Relaxed structures from a DFT study of a free-standing (110) film of 3 cation layers cut from rutile (P42/mnm) GeO2; bare

They can include metastable forms, forms that only their symmetry keeps from distorting, and reference structures, such as a clean host or a free molecule. Many lattices were held, and may come from another functional. Learned potentials proposed many of the starting structures, and made any amorphous part.

A film (6 Ge and 12 O atoms), relaxed in r2SCAN+rVV10:
18
Lattice="2.8746 0 0 0 6.2284 0 0 0 22.7" pbc="T T F"
O 2.872 3.118 7.005
O 1.434 1.158 8.079
Ge 1.434 3.117 8.082
O 1.434 5.075 8.085
Ge 2.872 0.003 8.338
O 2.871 3.114 9.453
O 2.871 0.006 10.144
Ge 2.871 3.118 11.35
O 1.434 4.362 11.347
Ge 1.434 0.003 11.35
O 1.434 1.873 11.353
O 2.871 0.001 12.556
O 2.871 3.12 13.246
Ge 2.871 0.002 14.363
O 1.434 1.158 14.614
Ge 1.434 3.116 14.618
O 1.434 5.076 14.621
O 2.871 3.115 15.695
